Relaxed point defects in AlSbZnTe (Pmn21)

Each is one defect in a periodic cell, named by the atoms that it adds and removes. Nearby atoms may have rearranged, and its site needn't be the most stable one. Unless it was free, the lattice is the bulk crystal's, which may come from another functional.

Zr in place of one Al atom (Al11Sb12Te12Zn12Zr, charge +1), loosely relaxed in r2SCAN+rVV10:
48
Lattice="0 8.6581 -6.1139 0 8.6581 6.1139 12.9917 0 0" pbc="T T T"
Sb 6.494 9.77 -4.601
Sb 2.256 9.752 -4.522
Sb 10.741 9.756 -4.532
Al 6.495 7.591 -3.098
Al 2.185 7.548 -3.033
Al 10.808 7.552 -3.039
Zn 6.496 11.835 -3.036
Zn 2.185 11.878 -2.992
Zn 10.808 11.877 -2.995
Te 12.984 3.474 -1.648
Sb 12.99 7.574 -1.553
Te 4.331 3.274 -1.498
Te 8.655 3.275 -1.495
Sb 4.357 7.529 -1.542
Sb 8.635 7.526 -1.547
Te 0 11.934 -1.491
Te 4.345 11.934 -1.484
Te 8.648 11.93 -1.486
Zr 0.007 1.164 -0.085
Al 4.365 1.048 -0.042
Al 8.623 1.046 -0.044
Zn 4.353 5.459 0.013
Zn 8.634 5.461 0.014
Al 4.341 9.702 -0.03
Al 8.648 9.698 -0.032
Al 12.99 9.724 -0.015
Zn 4.354 14.133 0.001
Zn 8.626 14.132 -0.003
Zn 12.99 14.08 0.048
Zn 12.987 5.569 0.067
Sb 2.173 9.747 1.484
Sb 10.815 9.748 1.484
Sb 6.495 9.769 1.497
Te 2.185 14.045 1.538
Te 10.797 14.048 1.533
Te 2.182 5.361 1.551
Te 6.494 5.368 1.578
Te 10.806 5.365 1.553
Te 6.492 14.02 1.567
Al 2.2 7.584 3.007
Al 6.491 7.608 3.019
Al 10.79 7.588 3.011
Zn 2.243 11.836 3
Zn 10.737 11.839 2.995
Zn 6.495 11.823 3.075
Sb -0.001 7.451 4.506
Sb 4.338 7.54 4.556
Sb 8.647 7.54 4.553

Zr in place of one Al atom (Al11Sb12Te12Zn12Zr, charge -1), loosely relaxed in r2SCAN+rVV10:
48
Lattice="0 8.6581 -6.1139 0 8.6581 6.1139 12.9917 0 0" pbc="T T T"
Sb 2.104 9.711 -4.56
Sb 6.439 9.77 -4.592
Sb 10.79 9.806 -4.555
Al 6.487 7.6 -3.08
Al 10.834 7.567 -3.143
Al 2.18 7.573 -3.021
Zn 2.145 11.828 -3.035
Zn 6.492 11.841 -3.037
Zn 10.8 11.849 -2.965
Te 12.982 3.755 -1.831
Sb 8.671 7.561 -1.585
Te 4.345 3.279 -1.481
Te 8.619 3.306 -1.499
Sb 4.35 7.528 -1.523
Sb 12.971 7.649 -1.548
Te 0.007 12.018 -1.475
Te 4.319 11.958 -1.498
Te 8.625 11.996 -1.477
Zr 12.921 1.431 -0.322
Al 8.664 9.729 -0.06
Al 4.272 1.06 0.017
Al 8.629 1.123 0.029
Zn 4.37 5.464 0.041
Zn 8.669 5.491 -0.008
Al 4.325 9.724 -0.037
Al 12.972 9.799 -0.007
Zn 4.374 14.173 -0.014
Zn 8.738 14.243 0.005
Zn 0.015 5.617 0.066
Zn 12.894 14.22 0.053
Te 10.818 5.343 1.543
Sb 2.172 9.794 1.499
Sb 6.497 9.788 1.466
Sb 10.795 9.886 1.471
Te 2.192 14.104 1.492
Te 6.517 14.052 1.543
Te 2.197 5.372 1.565
Te 6.526 5.404 1.593
Te 10.794 13.981 1.595
Al 10.859 7.641 2.905
Al 2.208 7.601 3.013
Al 6.539 7.658 3.035
Zn 2.264 11.913 3.012
Zn 6.5 11.834 3.066
Zn 10.812 10.419 4.096
Sb 0.012 7.545 4.468
Sb 4.367 7.59 4.545
Sb 8.722 7.637 4.531

Zr in place of one Al atom (Al11Sb12Te12Zn12Zr, charge -3), loosely relaxed in r2SCAN+rVV10:
48
Lattice="0 8.6581 -6.1139 0 8.6581 6.1139 12.9917 0 0" pbc="T T T"
Sb 2.112 9.759 -4.569
Sb 6.514 9.771 -4.611
Sb 10.894 9.753 -4.56
Al 2.15 7.57 -3.116
Al 6.497 7.612 -3.091
Al 10.829 7.561 -3.115
Zn 6.496 11.851 -3.061
Zn 2.168 11.822 -3.018
Zn 10.818 11.803 -2.994
Te 12.987 3.875 -1.961
Sb 4.329 7.553 -1.586
Sb 8.661 7.554 -1.573
Te 4.39 3.327 -1.5
Te 8.594 3.334 -1.511
Sb 12.984 7.652 -1.542
Te 4.35 12.011 -1.504
Te 8.633 12.004 -1.492
Te 0.004 12.051 -1.485
Zr 0.003 1.584 -0.459
Al 4.321 9.738 -0.086
Al 8.671 9.736 -0.071
Al 4.288 1.141 0.041
Al 8.738 1.145 0.024
Zn 4.338 5.501 0.004
Zn 8.656 5.494 0.005
Zn 0 5.572 0.032
Al 0.004 9.817 -0.034
Zn 4.253 14.272 -0.016
Zn 8.734 14.276 -0.018
Zn 12.988 14.291 0.054
Sb 6.49 9.807 1.44
Sb 2.196 9.885 1.446
Sb 10.806 9.876 1.448
Te 2.188 5.366 1.547
Te 2.185 14.028 1.543
Te 10.798 14.019 1.544
Te 6.496 14.09 1.492
Te 10.805 5.341 1.551
Te 6.501 5.445 1.592
Al 10.857 7.645 2.915
Al 2.134 7.668 2.934
Al 6.494 7.699 3.047
Zn 6.487 11.875 3.027
Zn 2.151 10.576 4.047
Zn 10.829 10.552 4.055
Sb 12.984 7.584 4.459
Sb 4.299 7.673 4.519
Sb 8.7 7.673 4.509

Zr in place of one Al atom (Al11Sb12Te12Zn12Zr, charge -2, atomic moments summing to 0.6 μB), loosely relaxed in r2SCAN+rVV10:
48
Lattice="0 8.6581 -6.1139 0 8.6581 6.1139 12.9917 0 0" pbc="T T T"
Sb 2.118 9.749 -4.552
Sb 6.471 9.774 -4.607
Sb 10.806 9.756 -4.548
Al 6.489 7.618 -3.076
Al 10.82 7.556 -3.113
Al 2.17 7.595 -3.043
Zn 2.175 11.814 -3.002
Zn 6.498 11.838 -3.039
Zn 10.806 11.818 -3.001
Te 12.98 3.756 -1.868
Sb 8.655 7.549 -1.564
Te 4.341 3.275 -1.485
Te 8.602 3.319 -1.51
Sb 4.34 7.539 -1.532
Sb 12.98 7.636 -1.537
Te 0.001 12.009 -1.479
Te 4.348 11.974 -1.473
Te 8.634 11.995 -1.483
Zr 12.936 1.423 -0.326
Al 8.685 9.727 -0.057
Al 4.275 1.075 0.045
Al 8.675 1.125 0.016
Zn 4.358 5.463 0.023
Zn 8.646 5.476 -0.002
Zn 0.025 5.575 0.04
Al 4.326 9.726 -0.028
Al 12.963 9.79 -0.012
Zn 4.377 14.21 -0.02
Zn 12.893 14.216 0.042
Zn 8.746 14.255 -0.006
Te 10.811 5.328 1.521
Sb 2.168 9.787 1.498
Sb 6.505 9.797 1.467
Sb 10.801 9.897 1.487
Te 2.203 14.109 1.483
Te 6.52 14.071 1.542
Te 2.201 5.357 1.566
Te 6.505 5.415 1.603
Te 10.786 13.981 1.592
Al 10.866 7.629 2.905
Al 2.174 7.59 3.017
Al 6.526 7.67 3.046
Zn 2.234 11.911 3.024
Zn 6.489 11.852 3.062
Zn 10.813 10.415 4.158
Sb 12.989 7.528 4.468
Sb 4.346 7.622 4.541
Sb 8.714 7.642 4.518

Zr in place of one Al atom (Al11Sb12Te12Zn12Zr, atomic moments summing to 0.6 μB), loosely relaxed in r2SCAN+rVV10:
48
Lattice="0 8.6581 -6.1139 0 8.6581 6.1139 12.9917 0 0" pbc="T T T"
Sb 6.493 9.761 -4.616
Sb 2.249 9.753 -4.499
Sb 10.745 9.767 -4.507
Al 6.493 7.601 -3.081
Al 2.193 7.564 -3.03
Al 10.801 7.571 -3.041
Zn 6.496 11.818 -3.035
Zn 2.196 11.859 -2.984
Zn 10.788 11.86 -2.983
Te 12.983 3.503 -1.701
Te 4.329 3.264 -1.501
Te 8.654 3.265 -1.499
Sb 4.357 7.516 -1.524
Sb 8.635 7.521 -1.533
Sb 12.989 7.568 -1.548
Te 4.357 11.942 -1.469
Te 8.63 11.944 -1.464
Te 12.99 11.937 -1.485
Zr 0.006 1.176 -0.109
Al 4.334 1.044 -0.02
Al 8.653 1.044 -0.019
Zn 4.362 5.443 0.022
Zn 8.632 5.448 0.017
Zn 12.988 5.539 0.044
Al 4.335 9.7 -0.028
Al 8.652 9.699 -0.028
Al 12.99 9.724 -0.021
Zn 12.99 14.103 0.03
Zn 4.36 14.153 0
Zn 8.623 14.157 -0.001
Te 2.188 5.336 1.537
Te 10.802 5.342 1.54
Sb 2.173 9.746 1.487
Sb 10.815 9.746 1.486
Sb 6.493 9.764 1.495
Te 2.193 14.061 1.527
Te 10.792 14.062 1.526
Te 6.498 5.362 1.593
Te 6.492 14.032 1.579
Al 2.178 7.557 2.993
Al 6.494 7.611 3.03
Al 10.816 7.563 2.999
Zn 2.225 11.853 2.994
Zn 10.755 11.854 2.991
Zn 6.493 11.818 3.076
Sb 0.004 7.444 4.478
Sb 4.328 7.551 4.545
Sb 8.661 7.554 4.543

Zr in place of one Al atom (Al11Sb12Te12Zn12Zr, charge +1), relaxed in HSE06:
48
Lattice="0 8.6581 -6.1139 0 8.6581 6.1139 12.9917 0 0" pbc="T T T"
Sb 10.744 9.742 -4.556
Sb 6.495 9.759 -4.62
Sb 2.253 9.74 -4.548
Al 6.494 7.603 -3.099
Al 2.184 7.565 -3.036
Al 10.807 7.567 -3.04
Zn 6.496 11.824 -3.042
Zn 2.18 11.862 -2.995
Zn 10.81 11.86 -2.999
Te 12.984 3.448 -1.618
Sb 4.354 7.543 -1.558
Sb 8.636 7.541 -1.562
Sb 12.99 7.579 -1.571
Te 4.335 3.263 -1.48
Te 8.652 3.264 -1.477
Te 4.344 11.922 -1.471
Te 8.648 11.917 -1.472
Te 12.99 11.92 -1.475
Zr 0.007 1.153 -0.077
Al 4.367 1.035 -0.045
Al 8.622 1.032 -0.046
Zn 4.35 5.475 0.014
Zn 8.639 5.476 0.015
Al 4.338 9.69 -0.029
Al 8.65 9.686 -0.03
Al 12.99 9.706 -0.019
Zn 4.351 14.143 0.004
Zn 8.634 14.141 0
Zn 12.99 14.098 0.045
Zn 12.989 5.58 0.075
Sb 2.169 9.74 1.473
Sb 10.818 9.741 1.472
Sb 6.494 9.758 1.482
Te 2.181 5.373 1.569
Te 6.495 5.376 1.583
Te 10.807 5.376 1.57
Te 6.494 14.033 1.575
Te 2.18 14.053 1.554
Te 10.804 14.055 1.55
Al 2.2 7.602 3.011
Al 6.492 7.616 3.015
Al 10.789 7.604 3.013
Zn 2.24 11.824 3.006
Zn 10.739 11.827 3
Zn 6.495 11.814 3.068
Sb 4.339 7.549 4.541
Sb 8.646 7.548 4.538
Sb 12.99 7.481 4.495

Zr in place of one Al atom (Al11Sb12Te12Zn12Zr, atomic moments summing to 0.6 μB), relaxed in HSE06:
48
Lattice="0 8.6581 -6.1139 0 8.6581 6.1139 12.9917 0 0" pbc="T T T"
Sb 6.494 9.755 -4.629
Sb 2.247 9.745 -4.523
Sb 10.748 9.754 -4.529
Al 6.493 7.613 -3.083
Al 2.193 7.584 -3.034
Al 10.799 7.591 -3.041
Zn 2.189 11.837 -2.986
Zn 6.496 11.81 -3.034
Zn 10.797 11.838 -2.986
Te 12.985 3.478 -1.667
Sb 12.989 7.577 -1.566
Te 4.325 3.246 -1.487
Te 8.659 3.25 -1.485
Sb 4.356 7.529 -1.541
Sb 8.634 7.532 -1.547
Te 4.352 11.929 -1.452
Te 12.99 11.93 -1.462
Te 8.637 11.93 -1.449
Zr 0.005 1.158 -0.104
Al 4.336 1.029 -0.018
Al 8.653 1.031 -0.018
Zn 4.354 5.451 0.016
Zn 8.637 5.458 0.013
Zn 12.988 5.553 0.049
Al 4.335 9.687 -0.026
Al 8.653 9.686 -0.026
Al 12.99 9.708 -0.024
Zn -0.001 14.135 0.024
Zn 4.353 14.162 0.006
Zn 8.632 14.166 0.005
Sb 2.17 9.738 1.473
Sb 10.818 9.74 1.473
Sb 6.494 9.755 1.485
Te 2.187 14.071 1.543
Te 10.799 14.075 1.541
Te 2.186 5.345 1.554
Te 10.801 5.35 1.556
Te 6.496 5.371 1.596
Te 6.493 14.041 1.588
Al 2.178 7.574 2.993
Al 6.494 7.62 3.028
Al 10.813 7.579 2.996
Zn 2.211 11.841 2.995
Zn 10.769 11.846 2.992
Zn 6.494 11.81 3.076
Sb 0.001 7.473 4.456
Sb 4.328 7.559 4.532
Sb 8.661 7.563 4.53

Zr in place of one Al atom (Al11Sb12Te12Zn12Zr, charge -1), loosely relaxed in HSE06:
48
Lattice="0 8.6581 -6.1139 0 8.6581 6.1139 12.9917 0 0" pbc="T T T"
Sb 2.106 9.711 -4.587
Sb 6.431 9.76 -4.601
Sb 10.791 9.799 -4.576
Al 10.831 7.578 -3.151
Al 6.49 7.609 -3.08
Al 2.178 7.598 -3.031
Zn 2.152 11.819 -3.038
Zn 6.5 11.835 -3.038
Zn 10.808 11.837 -2.969
Te 12.99 3.714 -1.792
Sb 8.674 7.57 -1.599
Sb 12.969 7.651 -1.571
Te 4.342 3.27 -1.465
Te 8.611 3.284 -1.472
Sb 4.347 7.55 -1.545
Te 4.327 11.943 -1.48
Te 0.01 12.003 -1.454
Te 8.633 11.988 -1.447
Zr 12.917 1.425 -0.322
Al 8.665 9.713 -0.055
Al 4.273 1.05 0.014
Al 8.621 1.102 0.037
Zn 4.365 5.484 0.03
Zn 8.664 5.499 -0.011
Al 4.325 9.711 -0.031
Al 12.976 9.776 -0.012
Zn 4.361 14.188 -0.016
Zn 8.749 14.262 0.022
Zn 0.016 5.627 0.064
Zn 12.901 14.238 0.056
Te 10.815 5.344 1.545
Sb 2.17 9.782 1.488
Sb 6.498 9.788 1.46
Sb 10.802 9.856 1.457
Te 2.187 14.11 1.512
Te 6.513 14.062 1.545
Te 2.201 5.387 1.574
Te 6.518 5.416 1.599
Te 10.811 13.979 1.62
Al 10.863 7.64 2.914
Al 2.202 7.616 3.017
Al 6.538 7.67 3.033
Zn 2.252 11.896 3.015
Zn 6.501 11.835 3.064
Zn 10.805 10.423 4.072
Sb 0.013 7.572 4.462
Sb 4.362 7.606 4.528
Sb 8.72 7.65 4.518

Zr in place of one Al atom (Al11Sb12Te12Zn12Zr, charge -2, atomic moments summing to 0.6 μB), relaxed in HSE06:
48
Lattice="0 8.6581 -6.1139 0 8.6581 6.1139 12.9917 0 0" pbc="T T T"
Sb 2.122 9.753 -4.58
Sb 6.469 9.77 -4.62
Sb 10.806 9.76 -4.56
Al 2.168 7.622 -3.056
Al 6.492 7.63 -3.08
Al 10.813 7.568 -3.129
Zn 2.172 11.805 -3.002
Zn 6.505 11.829 -3.034
Zn 10.812 11.817 -2.997
Te 12.985 3.724 -1.83
Sb 4.34 7.56 -1.556
Sb 8.657 7.553 -1.578
Sb 12.975 7.634 -1.57
Te 4.344 3.265 -1.467
Te 8.592 3.295 -1.478
Te 4.347 11.958 -1.453
Te 0.003 11.994 -1.448
Te 8.641 11.992 -1.449
Zr 12.925 1.412 -0.313
Al 8.684 9.712 -0.058
Al 4.28 1.058 0.042
Al 8.677 1.098 0.022
Zn 4.351 5.484 0.016
Zn 8.648 5.482 0.001
Zn 0.028 5.586 0.039
Al 4.324 9.712 -0.024
Al 12.966 9.762 -0.022
Zn 4.362 14.223 -0.016
Zn 12.894 14.238 0.046
Zn 8.755 14.273 0.016
Te 10.813 5.334 1.526
Sb 2.163 9.789 1.486
Sb 6.506 9.795 1.454
Sb 10.805 9.871 1.463
Te 2.193 14.118 1.502
Te 6.513 14.08 1.546
Te 2.205 5.37 1.579
Te 6.499 5.417 1.607
Te 10.801 13.968 1.622
Al 10.875 7.636 2.908
Al 2.17 7.611 3.013
Al 6.524 7.678 3.036
Zn 2.228 11.905 3.028
Zn 6.492 11.847 3.06
Zn 10.814 10.417 4.128
Sb 0.003 7.552 4.459
Sb 4.342 7.631 4.522
Sb 8.713 7.647 4.499

Zr in place of one Al atom (Al11Sb12Te12Zn12Zr, charge -3), loosely relaxed in HSE06:
48
Lattice="0 8.6581 -6.1139 0 8.6581 6.1139 12.9917 0 0" pbc="T T T"
Sb 2.092 9.765 -4.604
Sb 6.51 9.764 -4.621
Sb 10.912 9.759 -4.597
Al 2.155 7.595 -3.14
Al 6.496 7.622 -3.094
Al 10.827 7.588 -3.136
Zn 6.496 11.837 -3.053
Zn 2.162 11.809 -3.018
Zn 10.824 11.794 -3
Te 0 3.859 -1.933
Sb 4.326 7.566 -1.604
Sb 8.663 7.562 -1.591
Sb 12.988 7.652 -1.584
Te 4.404 3.299 -1.465
Te 8.584 3.301 -1.475
Te 0.002 12.036 -1.452
Te 4.345 12.008 -1.475
Te 8.639 12.005 -1.465
Zr 0.005 1.583 -0.461
Al 4.322 9.727 -0.085
Al 8.671 9.725 -0.074
Al 8.737 1.112 0.038
Zn 4.339 5.511 0.002
Zn 8.654 5.501 0.004
Zn 0 5.591 0.036
Al 0.002 9.788 -0.043
Zn 4.244 14.294 -0.002
Zn 8.742 14.299 0
Al 4.285 1.113 0.053
Zn 12.99 14.314 0.063
Sb 6.493 9.808 1.429
Sb 2.191 9.863 1.428
Sb 10.807 9.855 1.431
Te 6.492 14.097 1.498
Te 10.797 5.35 1.561
Te 2.195 5.369 1.557
Te 6.498 5.442 1.603
Te 2.172 14.021 1.572
Te 10.814 14.017 1.572
Al 2.124 7.676 2.94
Al 10.865 7.656 2.925
Al 6.492 7.708 3.038
Zn 6.49 11.87 3.027
Zn 2.154 10.58 4.022
Zn 10.833 10.56 4.032
Sb 12.985 7.614 4.457
Sb 4.296 7.686 4.499
Sb 8.698 7.682 4.49
